Relaxed structures from a DFT study of the CsCl-type RuAl(110) / 7.9 C atoms per nm² / CsCl-type RuAl(110) junction

They can include metastable forms and reference structures, such as a clean host or a free molecule. Learned potentials proposed many of the starting structures, and made any amorphous part.

One of the parted halves (Al29C4Ru29), relaxed in r2SCAN with the first 20 atoms held:
62
Lattice="7.3069 0 0 2.4356 8.6113 0 0 0 35" pbc="T T F"
Ru 3.653 0 6.5
Al 6.089 0.861 6.5
Ru 1.218 1.722 6.5
Al 3.653 2.583 6.5
Ru 6.089 3.445 6.5
Al 1.218 4.306 6.5
Ru 3.653 5.167 6.5
Al 6.089 6.028 6.5
Ru 8.525 6.889 6.5
Al 3.653 7.75 6.5
Ru 0 0 8.609
Al 2.436 0.861 8.609
Ru 4.871 1.722 8.609
Al 7.307 2.583 8.609
Ru 2.436 3.445 8.609
Al 4.871 4.306 8.609
Ru 7.307 5.167 8.609
Al 2.436 6.028 8.609
Ru 4.871 6.889 8.609
Al 7.307 7.75 8.609
Al 6.084 0.863 10.71
Ru 1.212 1.723 10.708
Al 3.662 2.574 10.698
Ru 6.087 3.438 10.71
Al 8.521 4.31 10.703
Ru 3.655 5.164 10.712
Al 6.094 6.025 10.704
Ru 8.528 6.895 10.709
Al 3.648 7.754 10.698
Ru 6.091 8.61 10.71
Ru 7.309 0.015 12.822
Al 2.431 0.869 12.826
Ru 4.867 1.712 12.841
Al 7.301 2.586 12.833
Ru 2.444 3.42 12.784
Al 4.886 4.301 12.822
Ru 7.304 5.161 12.818
Al 2.425 6.032 12.818
Ru 4.863 6.909 12.797
Al 7.311 7.737 12.826
Al 1.323 4.33 14.783
Al 6.054 6.065 14.813
Al 6.064 0.824 14.877
Al 3.67 2.646 14.896
Ru 3.691 5.17 14.921
Al 3.617 7.705 14.858
Ru 3.6 0.048 15.005
Ru 8.479 6.854 15.015
Ru 1.232 1.753 15.058
Ru 6.2 3.463 15.094
C 2.031 0.418 16.56
C 7.709 3.065 16.579
C 6.813 2.021 16.8
Ru 0.054 0.043 16.939
Ru 4.816 1.775 16.968
Ru 2.324 3.508 17.004
Al 7.302 5.133 17.016
Al 2.576 6.029 17.018
Ru 5.055 6.863 17.006
Al 4.725 4.32 17.055
Al 7.426 7.81 17.136
C 3.27 0.329 17.158

One of the parted halves (Al25CRu25), relaxed in r2SCAN with the first 20 atoms held:
51
Lattice="7.3069 0 0 2.4356 8.6113 0 0 0 35" pbc="T T F"
Ru 0.034 0.068 25.554
Al 2.469 0.929 25.554
Ru 4.905 1.79 25.554
Al 7.341 2.651 25.554
Ru 2.469 3.512 25.554
Al 4.905 4.374 25.554
Ru 7.341 5.235 25.554
Al 2.469 6.096 25.554
Ru 4.905 6.957 25.554
Al 7.341 7.818 25.554
Ru 3.687 0.068 27.664
Al 6.123 0.929 27.664
Ru 1.252 1.79 27.664
Al 3.687 2.651 27.664
Ru 6.123 3.512 27.664
Al 1.252 4.374 27.664
Ru 3.687 5.235 27.664
Al 6.123 6.096 27.664
Ru 8.559 6.957 27.664
Al 3.687 7.818 27.664
C 2.464 0.92 18.13
Ru 3.683 0.054 19.198
Ru 1.252 1.798 19.197
Ru 3.686 5.231 19.229
Al 6.121 0.927 19.254
Al 3.727 2.683 19.254
Ru 6.162 3.496 19.251
Al 1.264 4.405 19.271
Al 6.107 6.058 19.271
Ru 8.515 6.967 19.251
Al 3.643 7.779 19.253
Ru 0.049 0.073 21.342
Ru 4.888 1.781 21.343
Ru 2.461 3.492 21.347
Al 4.9 4.381 21.326
Al 2.472 6.084 21.325
Ru 4.911 6.972 21.347
Al 2.468 0.927 21.366
Al 7.304 2.665 21.4
Ru 7.34 5.232 21.375
Al 7.375 7.8 21.4
Al 6.122 0.928 23.449
Ru 3.686 5.233 23.448
Ru 3.688 0.07 23.462
Ru 1.249 1.785 23.462
Al 3.683 2.649 23.453
Ru 6.112 3.518 23.464
Al 1.255 4.366 23.457
Al 6.118 6.101 23.457
Ru 8.568 6.948 23.464
Al 3.69 7.817 23.452
